Relaxed structures: amorphous SiO2/HfO2 with an oxide layer of 50% Ge and 50% Sn

Each slab has the added oxide between SiO2 below and HfO2 above. Learned potentials melted, quenched and relaxed it. DFT then relaxed only its middle, for up to 12 steps.

A slab (Ge4Hf24O112Si24Sn4), relaxed in r2SCAN:
168
Lattice="10.5 0 0 0 10.5 0 0 0 29" pbc="T T F"
O 1.498 8.148 5.068
O 4.139 8.991 5.198
O 9.318 9.075 5.17
O 6.758 9.815 5.437
O 3.448 6.298 5.488
Si 2.994 7.885 5.671
Si 0.307 8.926 5.859
O 0.81 10.486 5.963
Si 5.265 9.789 6.124
Si 8.231 9.89 6.096
O 5.073 0.924 6.298
O 8.931 0.849 6.488
O 4.364 3.748 6.529
O 0.397 2.699 6.74
Si 3.603 5.219 6.749
Si 0.012 1.104 6.851
Si 4.455 2.186 7.135
O 2.082 4.79 7.179
O 2.952 1.601 7.334
O 2.825 8.132 7.279
O 10.45 8.149 7.278
O 5.263 8.869 7.501
O 8.076 9.159 7.529
Si 1.056 3.74 7.849
O 4.382 6.175 7.857
O 8.307 6.559 7.949
Si 4.171 7.804 8.137
Si 9.045 8.014 8.107
O 0.596 0.721 8.349
O 5.297 2.321 8.534
O 6.665 4.502 8.649
Si 2.056 1.378 8.667
O 10.365 4.466 8.656
O 1.796 2.936 9.067
Si 7.56 5.774 9.164
Si 5.953 3.329 9.608
O 9.241 8.36 9.648
O 4.082 8.149 9.676
O 2.724 0.61 9.889
O 6.65 6.792 10.05
Si 10.071 4.588 10.233
O 8.672 5.38 10.28
O 4.741 3.99 10.498
O 6.865 2.502 10.67
O 7.492 10.191 10.875
O 9.806 3.171 10.955
Si 8.719 9.13 10.959
O 0.729 5.305 11.133
Si 4.198 8.288 11.259
Si 2.99 0.607 11.483
O 9.984 9.969 11.451
Si 6.85 7.144 11.637
O 3.777 9.751 11.751
O 3.941 1.838 11.891
Si 4.205 3.442 11.932
O 3.24 7.131 11.855
O 5.638 8.15 11.945
O 8.236 7.922 11.953
Sn 7.323 1.201 12.125
O 2.808 4.126 12.321
O 1.64 0.578 12.387
Si 9.505 3.081 12.557
Si 1.37 4.803 12.554
O 6.655 5.874 12.57
O 1.087 8.414 12.584
Si 0.527 9.924 12.653
O 9.153 1.547 12.824
O 8.098 3.803 12.941
O 5.388 3.636 13.03
Si 2.285 7.492 13.11
O 0.293 3.793 13.265
Si 6.713 4.505 13.389
O 1.604 6.071 13.563
O 6.51 0.826 13.877
O 10.303 10.042 14.099
O 3.125 8.365 14.164
O 6.781 4.735 14.976
O 9.399 7.152 15.01
O 6.467 7.528 15.098
O 4.135 6.115 15.166
Ge 9.923 8.896 15.31
Hf 4.617 8.076 15.392
O 2.949 3.431 15.453
Sn 6.881 0.854 15.87
Ge 3.111 5.071 16.02
Hf 7.514 6.197 16.008
O 2.171 0.193 16.104
O 8.507 1.957 16.093
O 9.281 4.911 16.216
Ge 10.476 6.34 16.248
O 0.865 8.252 16.166
O 8.605 9.528 16.234
O 5.479 9.87 16.166
Sn 3.355 1.705 16.385
O 1.496 5.572 16.461
O 5.301 2.189 16.569
O 3.794 8.157 17.328
Sn 9.202 3.231 17.472
O 3.845 5.276 17.685
O 6.664 5.53 17.716
O 9.63 7.057 17.671
Hf 1.978 9.325 17.684
O 0.604 2.26 17.802
O 3.696 0.179 18.044
O 7.087 0.182 18.038
O 6.991 8.041 18.007
O 0.075 9.954 18.14
O 3.187 2.886 18.174
O 7.249 3.102 18.201
Hf 5.412 3.852 18.197
Hf 8.688 9.139 18.311
Hf 5.361 9.313 18.278
O 0.064 4.568 18.491
Ge 1.526 3.559 18.816
O 1.736 7.507 19.007
Hf 3.484 6.488 19.327
O 9.104 2.296 19.409
Hf 0.147 0.977 19.518
Hf 10.319 6.37 19.519
Hf 7 6.53 19.513
Hf 7.214 1.497 19.577
O 5.32 2.408 19.639
O 5.106 7.668 19.595
Hf 3.558 1.33 19.669
O 8.798 7.747 19.835
O 2.03 5 19.908
O 5.314 5.09 19.905
O 1.947 10.312 19.865
O 8.636 5.247 20
O 5.31 10.396 20.012
O 8.771 10.403 19.988
O 1.694 2.345 20.112
O 0.055 1.003 21.636
O 3.54 0.996 21.63
O 7.06 0.998 21.636
O 3.556 6.248 21.634
O 0.056 6.252 21.631
O 7.038 6.251 21.636
O 0.05 3.729 21.833
O 3.549 3.719 21.817
O 7.045 3.725 21.823
O 0.055 8.975 21.823
O 3.553 8.971 21.825
O 7.056 8.975 21.833
Hf 1.803 4.842 22.114
Hf 5.295 4.844 22.118
Hf 8.797 4.84 22.116
Hf 1.804 10.093 22.116
Hf 5.303 10.086 22.115
Hf 8.806 10.094 22.122
Hf 0.051 2.256 23.22
Hf 3.547 2.255 23.212
Hf 7.048 2.258 23.214
Hf 0.055 7.508 23.214
Hf 3.552 7.505 23.218
Hf 7.051 7.504 23.22
O 1.799 0.964 23.592
O 5.297 0.964 23.578
O 8.805 0.966 23.593
O 1.804 3.407 23.642
O 5.295 3.405 23.642
O 8.793 3.405 23.642
O 1.804 6.215 23.586
O 5.297 6.213 23.596
O 8.8 6.215 23.582
O 1.802 8.657 23.644
O 5.301 8.655 23.645
O 8.807 8.655 23.645

A slab (Ge4Hf24O112Si24Sn4), relaxed in r2SCAN:
168
Lattice="10.5 0 0 0 10.5 0 0 0 29" pbc="T T F"
O 9.98 6.447 5.083
O 8.835 9.25 5.104
O 1.002 4.284 5.429
O 8.344 1.584 5.51
Si 9.176 7.733 5.721
O 3.7 4.014 5.846
O 8.813 4.104 5.824
O 4.013 0.08 5.884
O 2.123 1.965 5.95
Si 10.143 5.045 5.923
O 7.734 7.048 5.913
O 5.351 8.254 5.877
Si 8.335 0.041 6.032
O 6.27 3.27 6.095
Si 7.845 2.907 6.346
Si 2.203 3.553 6.255
O 1.362 9.98 6.308
O 6.756 10.362 6.372
Si 2.582 0.539 6.537
O 5.545 5.747 6.465
Si 5.262 9.753 6.501
Si 6.294 7.138 6.594
Si 5.084 4.227 6.663
O 10.095 8.07 7.018
O 9.394 0.018 7.287
Si 0.196 9.522 7.373
O 10.331 5.324 7.526
O 1.98 3.914 7.843
O 7.871 2.614 7.96
O 2.798 0.661 8.136
O 6.611 7.559 8.142
O 4.989 9.603 8.088
O 4.756 4.007 8.232
Si 0.583 4.335 8.572
O 10.26 2.956 8.745
O 0.914 9.46 8.822
O 3.344 7.377 9.028
Si 8.736 2.812 9.283
Si 4.34 8.703 9.333
Si 2.101 10.443 9.409
Si 7.1 8.105 9.571
O 8.061 9.424 9.579
O 1.072 5.446 9.659
Si 4.828 4.359 9.852
O 6.096 5.347 9.9
O 8.471 4.236 10.014
Si 2.464 6.303 9.952
O 3.31 9.66 10.136
O 8.471 1.55 10.219
O 8.032 6.944 10.22
O 3.487 5.117 10.261
O 5.628 8.34 10.269
O 1.427 0.945 10.467
Si 7.542 5.445 10.561
Si 8.383 0.023 10.751
O 5.034 3.365 11.172
O 1.971 7.08 11.293
O 9.795 10.296 11.541
O 7.064 10.361 11.665
Si 0.694 0.591 11.877
O 7.498 5.329 12.168
O 0.375 2.021 12.566
Ge 1.091 6.267 12.562
O 9.855 6.509 12.604
O 1.401 4.533 12.654
O 1.737 10.227 12.759
Ge 4.79 3.659 12.94
Si 6.654 9.896 13.148
Si 8.73 5.479 13.194
Si 0.435 3.416 13.342
O 9.443 4.048 13.368
O 4.287 5.287 13.396
O 6.626 8.253 13.353
O 5.204 10.467 13.514
O 3.576 2.51 13.553
O 1.795 7.079 13.936
O 6.18 3.239 13.951
O 7.914 10.449 14.004
Sn 1.773 9.169 14.41
O 8.082 6.01 14.595
O 10.342 9.212 14.583
Sn 4.089 1.016 14.707
Ge 7.092 7.457 14.843
O 0.885 3.164 14.904
Hf 3.702 6.459 14.896
O 3.495 8.471 15.027
Si 8.938 9.816 15.085
O 2.409 0.391 15.636
O 5.673 6.914 15.72
O 8.145 8.525 15.72
O 8.671 3.258 15.793
Hf 6.665 3.165 15.873
O 5.556 1.361 16.029
O 9.164 0.521 16.104
O 2.49 5.508 16.092
Ge 10.304 3.224 16.241
O 5.272 4.435 16.469
O 0.065 4.581 17.426
O 0.322 2.086 17.554
O 7.502 4.684 17.719
Hf 5.754 5.943 17.726
O 3.95 9.876 17.723
O 3.764 1.936 17.849
O 7.223 2.072 17.789
O 0.311 7.147 17.791
O 7.442 7.162 17.839
Hf 2.21 0.495 17.921
Sn 2.015 6.028 17.897
O 3.883 6.922 17.855
O 0.391 10.029 17.854
O 7.251 10.029 17.878
Sn 5.559 0.643 18.032
Hf 9.037 0.546 18.056
Hf 9.078 5.942 18.183
O 2.163 4.37 19.045
O 5.433 4.42 19.212
Hf 3.84 3.192 19.344
Hf 0.331 3.251 19.293
Hf 7.305 3.366 19.305
Hf 3.927 8.45 19.29
Hf 0.383 8.573 19.311
Hf 7.287 8.553 19.336
O 2.197 9.61 19.468
O 9.089 9.603 19.53
O 9.164 4.457 19.599
O 5.553 9.659 19.625
O 1.965 1.862 19.7
O 9.143 1.92 19.668
O 2.058 7.096 19.728
O 5.652 7.117 19.725
O 5.588 1.906 19.763
O 9.129 7.121 19.801
O 0.338 3.008 21.404
O 3.836 3.007 21.407
O 7.341 3.011 21.41
O 0.343 8.257 21.416
O 3.852 8.261 21.415
O 7.347 8.262 21.419
O 0.343 0.483 21.598
O 3.843 0.484 21.605
O 7.343 0.488 21.611
O 0.343 5.737 21.602
O 3.843 5.737 21.602
O 7.342 5.738 21.609
Hf 2.092 1.602 21.889
Hf 5.592 1.603 21.895
Hf 9.094 1.603 21.892
Hf 2.093 6.853 21.897
Hf 5.594 6.854 21.901
Hf 9.094 6.856 21.902
Hf 0.34 4.266 22.987
Hf 3.839 4.267 22.988
Hf 7.341 4.268 22.993
Hf 0.345 9.521 22.994
Hf 3.844 9.519 22.996
Hf 7.344 9.52 23
O 2.091 0.17 23.42
O 5.591 0.17 23.425
O 9.098 0.171 23.422
O 2.089 2.977 23.357
O 5.59 2.977 23.363
O 9.092 2.979 23.361
O 2.091 5.417 23.418
O 5.588 5.416 23.424
O 9.094 5.418 23.422
O 2.096 8.228 23.366
O 5.595 8.23 23.371
O 9.095 8.229 23.374

A slab (Ge4Hf24O112Si24Sn4), relaxed in r2SCAN:
168
Lattice="10.5 0 0 0 10.5 0 0 0 29" pbc="T T F"
O 6.786 10.088 5.103
O 1.712 0.873 5.231
O 9.535 0.22 5.308
O 4.285 0.281 5.296
O 4.627 8.132 5.362
O 4.343 5.45 5.61
O 7.779 2.079 5.662
O 3.583 2.873 5.655
O 2.183 6.984 5.678
Si 5.308 9.598 5.714
Si 8.001 0.454 5.841
Si 3.167 1.306 5.864
Si 0.483 0.132 6.043
O 9.868 6.897 5.987
Si 3.774 6.914 6.074
O 8.024 4.979 6.254
O 0.832 9.074 6.316
Si 4.42 4.039 6.438
Si 0.841 7.464 6.466
Si 7.532 3.424 6.586
O 5.934 3.531 6.644
Si 8.569 6.41 6.877
O 7.524 7.674 7.119
O 5.565 9.463 7.311
O 7.997 10.326 7.37
O 0.487 0.898 7.49
O 3.092 1.121 7.469
O 3.866 6.94 7.718
O 8.294 2.97 7.938
Si 7.041 9.083 7.872
O 3.903 4.361 7.952
O 1.005 6.893 7.989
Si 1.804 0.98 8.434
O 9.058 6.115 8.387
Si 3.947 5.738 8.825
Si 10.432 6.531 9.142
O 1.918 9.968 9.187
O 6.405 2.122 9.378
Si 7.827 2.922 9.512
O 7.009 8.937 9.484
O 1.587 2.046 9.613
O 5.324 5.986 9.645
O 2.772 5.678 9.877
O 0.104 7.88 10.034
O 10.051 10.317 9.985
O 0.267 5.293 10.114
O 9.126 2.26 10.207
Si 0.792 9.327 10.174
O 3.934 2.421 10.444
O 5.247 0.142 10.524
Si 5.373 1.743 10.576
O 7.442 4.076 10.631
Si 6.612 9.818 10.795
Si 9.291 0.851 10.932
Si 2.418 2.376 10.974
Si 1.658 5.259 10.951
O 7.817 0.307 11.166
Si 5.409 6.201 11.257
O 1.914 3.787 11.539
O 6.93 6.584 11.744
O 4.337 7.285 11.726
O 1.371 9.372 11.765
O 6.033 2.283 11.964
Si 6.554 3.818 12.002
O 5.218 4.744 11.959
O 1.665 6.34 12.115
O 2.232 1.295 12.168
O 6.357 9.112 12.201
O 10.158 0.923 12.291
Si 1.093 0.271 12.707
Sn 2.805 7.727 12.869
Ge 7.188 7.81 12.956
O 8.939 8.047 13.063
O 7.343 4.077 13.392
O 3.603 9.302 13.761
O 0.919 7.52 14.162
O 1.003 10.362 14.236
Si 9.766 7.344 14.253
O 9.345 5.829 14.517
O 6.467 7.759 14.53
O 3.431 6.777 14.652
Ge 7.638 3.486 14.975
O 9.425 3.416 15.19
Sn 4.901 8.844 15.171
O 6.946 2.05 15.538
Ge 1.937 6.747 15.521
O 9.537 7.995 15.737
O 9.081 0.313 15.95
O 5.332 0.077 16.027
Hf 0.204 9.67 15.958
O 1.21 5.279 16.093
O 7.523 4.655 16.358
Hf 9.552 5.438 16.45
O 1.768 8.186 16.523
Sn 9.739 2.036 16.565
O 1.021 1.059 16.819
O 5.183 8.194 16.989
Hf 6.473 1.01 17.251
O 10.289 3.681 17.667
O 5.507 2.836 17.849
O 8.29 6.395 17.939
O 8.209 2.3 17.972
O 10.421 9.386 18.022
O 0.258 6.307 18.113
O 7.514 9.77 18.142
O 2.56 2.693 18.249
O 5.704 6.008 18.212
Hf 6.696 7.844 18.17
Sn 6.738 4.338 18.28
O 2.789 6.252 18.252
O 2.547 9.92 18.353
Ge 1.76 1.058 18.489
Hf 1.545 4.609 18.463
Hf 1.45 8.027 18.587
O 5.218 0.763 19.106
O 0.228 1.235 19.377
Hf 9.099 9.719 19.541
Hf 4.224 2.671 19.558
Hf 4.25 6.16 19.648
Hf 9.385 2.745 19.662
Hf 9.436 6.31 19.684
O 5.315 8.079 19.664
Hf 4.106 9.72 19.696
O 5.334 4.322 19.93
O 8.059 4.441 19.875
O 0.156 4.515 19.967
O 0.04 7.985 20.05
O 8.004 7.958 20.037
O 2.849 1.043 20.147
O 2.861 4.471 20.077
O 2.825 7.992 20.128
O 8.267 1.005 20.194
O 3.969 2.735 21.76
O 9.22 2.731 21.757
O 3.97 6.234 21.759
O 9.219 6.23 21.757
O 3.969 9.732 21.759
O 9.218 9.73 21.758
O 1.441 2.731 21.956
O 6.692 2.73 21.954
O 1.441 6.233 21.954
O 6.69 6.23 21.953
O 1.441 9.733 21.955
O 6.69 9.731 21.953
Hf 2.553 0.982 22.243
Hf 7.803 0.981 22.239
Hf 2.554 4.484 22.243
Hf 7.804 4.481 22.239
Hf 2.555 7.983 22.242
Hf 7.803 7.981 22.24
Hf 5.218 2.731 23.345
Hf 10.466 2.73 23.343
Hf 5.217 6.23 23.343
Hf 10.466 6.23 23.343
Hf 5.218 9.73 23.344
Hf 10.468 9.73 23.344
O 3.92 0.984 23.718
O 9.169 0.984 23.715
O 3.92 4.487 23.719
O 9.17 4.482 23.716
O 3.92 7.984 23.718
O 9.17 7.982 23.715
O 1.112 0.98 23.767
O 6.362 0.981 23.766
O 1.111 4.481 23.765
O 6.362 4.48 23.765
O 1.112 7.981 23.767
O 6.363 7.98 23.763

A slab (Ge4Hf24O112Si24Sn4), relaxed in r2SCAN:
168
Lattice="10.5 0 0 0 10.5 0 0 0 29" pbc="T T F"
O 10.209 9.089 5.194
O 7.659 10.104 5.184
O 9.969 1.146 5.281
O 5.818 1.536 5.299
O 5.078 9.391 5.259
O 4.571 6.675 5.375
O 2.568 8.235 5.394
O 1.618 2.688 5.544
O 4.926 4.071 5.746
Si 9.177 10.267 5.714
Si 6.171 0 5.76
O 2.42 5.132 5.785
Si 4.148 8.184 5.848
O 7.561 3.459 5.934
Si 1.2 8.951 5.908
O 1.77 10.483 5.92
Si 0.911 1.338 6.05
Si 6.017 2.934 6.138
Si 4.015 5.354 6.163
Si 1.333 4.062 6.379
O 10.188 4.301 6.386
Si 8.727 3.839 7.023
O 0.701 8.116 7.212
O 6.209 0.022 7.39
O 9.097 10.41 7.354
O 4.386 8.223 7.471
O 0.667 1.459 7.65
O 5.759 2.565 7.709
O 4.184 5.686 7.772
O 1.819 3.884 7.901
O 8.077 5.046 7.884
O 8.884 2.545 7.996
Si 9.695 1.157 8.24
Si 5.887 1.155 8.5
Si 4.749 7.035 8.531
O 6.361 6.863 8.741
Si 0.97 7.788 8.747
O 1.805 6.355 8.88
Si 7.302 5.607 9.198
O 4.52 0.757 9.256
Si 1.528 4.785 9.267
O 1.95 8.899 9.357
O 10.11 7.606 9.526
O 7.083 1.146 9.566
O 9.921 0.783 9.776
O 10.496 4.961 9.883
O 4.138 7.557 9.97
O 6.731 4.353 10.094
O 8.211 6.295 10.332
O 2.361 4.105 10.483
Si 9.788 6.318 10.475
Si 2.968 8.535 10.569
Si 4.31 0.689 10.863
Si 7.054 0.904 11.172
O 3.316 9.981 11.2
Si 9.764 0.284 11.298
O 4.006 2.208 11.304
O 8.222 10.373 11.528
O 5.669 0.232 11.61
Si 7.166 3.959 11.627
O 0.212 9.522 11.576
O 7.134 2.364 11.831
Si 2.89 3.274 11.786
O 2.155 7.786 11.771
O 10.242 6.83 11.956
O 8.665 4.427 12.114
O 10.002 1.52 12.294
Si 0.662 8.148 12.291
O 1.88 2.302 12.567
O 6.179 4.69 12.666
O 3.465 4.347 12.857
Si 0.532 2.056 13.418
Ge 9.072 4.282 13.822
Ge 4.907 4.45 13.816
O 0.399 8.384 13.875
O 0.147 3.552 13.957
O 8.06 9.31 14.191
O 8.1 3.037 14.532
O 0.628 0.927 14.575
O 8.958 5.825 14.64
O 4.886 5.927 14.744
Sn 9.158 7.743 14.787
O 5.086 3.04 14.864
O 2.687 8.864 15.1
O 5.399 10.08 15.269
Ge 7.078 9.733 15.581
Hf 1.065 9.797 15.612
Sn 6.741 2.77 15.889
Ge 3.947 9.599 16.1
O 7.611 0.836 16.221
O 7.297 7.986 16.245
O 2.829 0.566 16.316
O 10.123 8.514 16.277
O 6.999 4.701 16.546
Sn 5.689 6.365 16.46
O 4.301 7.886 16.794
O 6.569 2.502 17.932
O 4.423 5.581 17.874
O 1.423 9.571 17.902
O 1.486 2.842 18.134
O 3.994 2.788 18.09
O 9.095 2.856 18.083
O 9.267 6.303 18.073
O 6.73 9.763 18.149
O 3.991 9.86 18.096
O 1.792 6.285 18.173
O 6.743 6.496 18.239
O 9.214 9.866 18.186
Hf 2.832 1.145 18.314
Hf 8.066 1.018 18.428
Hf 8.12 4.653 18.352
Sn 2.824 8.037 18.352
Hf 8.139 8.11 18.434
Hf 2.846 4.433 18.524
Hf 5.387 2.709 19.625
Hf 0.103 2.824 19.612
Hf 0.221 6.308 19.604
Hf 5.438 9.738 19.644
Hf 0.195 9.805 19.614
Hf 5.392 6.14 19.706
O 4.331 7.878 19.698
O 4.302 1.007 19.848
O 9.565 1.089 19.882
O 9.578 4.592 19.873
O 9.611 8.033 19.873
O 1.592 0.942 19.983
O 6.827 4.475 19.957
O 6.835 1.054 20.081
O 1.563 4.543 20.105
O 4.219 4.452 20.064
O 1.619 8.089 20.064
O 6.882 8.095 20.126
O 0.453 2.774 21.745
O 5.704 2.776 21.749
O 0.458 6.277 21.747
O 5.707 6.274 21.748
O 0.456 9.778 21.748
O 5.707 9.777 21.749
O 2.982 2.776 21.947
O 8.232 2.775 21.944
O 2.986 6.274 21.945
O 8.235 6.275 21.942
O 2.985 9.776 21.945
O 8.233 9.775 21.951
Hf 1.871 1.024 22.23
Hf 7.121 1.025 22.234
Hf 1.871 4.525 22.232
Hf 7.121 4.525 22.231
Hf 1.873 8.025 22.231
Hf 7.122 8.025 22.233
Hf 4.457 2.775 23.336
Hf 9.708 2.774 23.332
Hf 4.459 6.274 23.335
Hf 9.707 6.274 23.333
Hf 4.458 9.775 23.334
Hf 9.711 9.774 23.336
O 0.506 1.026 23.704
O 5.755 1.027 23.707
O 0.503 4.525 23.702
O 5.754 4.524 23.705
O 0.505 8.026 23.703
O 5.755 8.023 23.705
O 3.313 1.026 23.758
O 8.565 1.027 23.76
O 3.312 4.526 23.76
O 8.563 4.525 23.755
O 3.315 8.026 23.757
O 8.564 8.022 23.759

A slab (Ge4Hf24O112Si24Sn4), relaxed in r2SCAN:
168
Lattice="10.5 0 0 0 10.5 0 0 0 30" pbc="T T F"
O 7.376 3.233 5.353
O 6.539 0.26 5.761
Si 7.037 1.801 6.138
O 9.09 5.178 6.253
O 6.461 5.6 6.307
Si 7.638 4.477 6.394
O 8.537 1.467 6.666
O 10.352 9.984 6.723
O 4.227 7.091 6.767
O 6.605 8.215 6.825
O 0.634 2.072 6.946
O 5.668 2.308 6.878
O 10.481 7.232 6.981
Si 6.073 9.755 6.978
Si 5.798 6.813 7.136
O 4.453 9.65 7.114
O 2.06 8.692 7.248
Si 9.944 0.983 7.252
O 3.15 3.108 7.343
O 0.946 4.693 7.355
Si 10.15 5.696 7.378
Si 0.469 8.68 7.498
Si 3.575 8.362 7.585
Si 1.544 3.213 7.684
O 7.687 3.846 7.892
Si 4.573 2.698 8.004
O 6.627 10.364 8.393
O 5.784 6.479 8.743
O 9.738 0.863 8.853
O 5.279 3.87 8.918
O 9.519 5.755 8.872
O 4.537 1.378 8.96
O 0.088 8.867 9.08
O 3.736 7.984 9.174
O 1.504 2.949 9.272
Si 6.876 3.673 9.276
Si 5.978 0.838 9.525
O 6.989 2.109 9.749
Si 4.834 7.041 9.922
Si 10.418 10.303 9.893
O 1.378 0.45 10.259
O 7.451 4.765 10.308
Si 8.984 5.311 10.312
Si 1.812 1.978 10.56
O 9.861 4.028 10.733
O 4.111 5.88 10.758
O 5.705 0.009 10.855
O 5.794 7.874 10.906
O 3.342 2.086 11.056
O 9.579 10.236 11.277
O 1.736 5.069 11.422
O 9.238 6.463 11.419
Si 0.521 4.079 11.84
Si 5.958 9.211 11.764
O 1.015 2.543 11.9
Si 3.205 5.458 12.024
O 5.675 2.429 12.196
Si 4.073 2.564 12.408
O 7.433 9.306 12.379
Si 8.659 10.321 12.617
O 3.744 4.103 12.734
O 8.161 1.354 12.921
Si 9.855 6.348 12.925
O 4.883 9.226 12.957
O 10.371 4.76 13.181
O 3.239 6.584 13.153
O 0.595 7.314 13.153
Ge 6.949 2.514 13.363
O 7.48 4.142 13.57
O 3.607 1.639 13.658
O 8.634 6.484 13.988
O 9.327 9.749 13.965
Si 4.686 8.899 14.512
O 1.046 0.521 14.627
Sn 2.033 7.239 14.566
O 6.046 2.143 14.904
Ge 8.32 5.046 14.932
O 3.13 8.879 14.87
O 5.416 7.529 14.993
Sn 2.375 1.785 15.134
Ge 10.471 9.839 15.25
O 5.532 10.038 15.355
O 0.538 8.184 15.598
O 1.518 3.412 15.765
Si 5.318 1.015 15.884
O 8.393 3.502 15.887
O 6.895 5.517 16.012
O 4.43 3.933 16.056
O 2.397 6.226 16.22
O 9.695 5.704 16.28
Ge 6.46 7.258 16.334
O 3.77 1.172 16.444
O 7.971 8.056 16.389
Hf 6.231 3.637 16.653
O 9.954 9.903 16.911
Sn 2.744 4.475 16.987
O 6.222 1.494 17.178
Sn 9.989 3.905 17.161
Hf 9.772 7.657 17.21
O 10.239 1.985 17.355
O 5.811 7.063 17.945
O 1.08 4.535 18.273
O 5.701 4.311 18.44
O 3.198 3.154 18.538
O 8.478 4.312 18.573
Hf 10.051 0.601 18.696
O 0.511 7.987 18.745
O 8.321 9.715 18.677
O 4.912 9.892 18.674
O 1.618 0.07 18.88
Hf 6.698 0.461 18.941
O 8.65 7.003 18.943
Hf 7.011 5.853 19.118
Hf 3.457 0.947 19.157
O 8.24 1.641 19.417
O 5.376 1.734 19.764
O 0.089 2.226 20.017
O 3.179 7.605 19.962
Hf 1.599 8.85 20.103
Hf 1.596 3.631 20.155
Hf 4.765 3.568 20.209
Hf 4.859 8.508 20.204
Hf 8.846 3.338 20.313
Hf 8.374 8.552 20.27
O 6.583 7.313 20.46
O 3.041 2.178 20.662
O 6.774 4.499 20.703
O 3.24 4.798 20.722
O 10.145 9.735 20.654
O 6.744 9.869 20.703
O 3.368 10.028 20.713
O 10.313 4.669 20.761
O 1.492 3.507 22.361
O 4.986 3.508 22.36
O 8.489 3.512 22.355
O 1.487 8.758 22.358
O 4.995 8.759 22.356
O 8.485 8.76 22.358
O 8.489 0.788 22.542
O 4.989 6.035 22.549
O 1.488 0.783 22.558
O 4.992 0.783 22.551
O 1.492 6.033 22.553
O 8.489 6.036 22.551
Hf 3.24 4.918 22.846
Hf 6.738 4.92 22.841
Hf 10.239 4.921 22.841
Hf 3.239 10.171 22.841
Hf 6.741 10.168 22.84
Hf 10.237 10.17 22.842
Hf 1.489 2.256 23.945
Hf 4.991 2.253 23.943
Hf 8.489 2.254 23.937
Hf 1.489 7.504 23.941
Hf 4.991 7.504 23.941
Hf 8.488 7.505 23.942
O 3.239 3.546 24.319
O 6.738 3.545 24.311
O 10.237 3.548 24.312
O 3.239 8.797 24.31
O 6.739 8.796 24.316
O 10.234 8.797 24.313
O 3.241 1.105 24.369
O 6.744 1.103 24.366
O 10.234 1.106 24.368
O 3.241 6.356 24.369
O 6.738 6.354 24.368
O 10.239 6.356 24.367
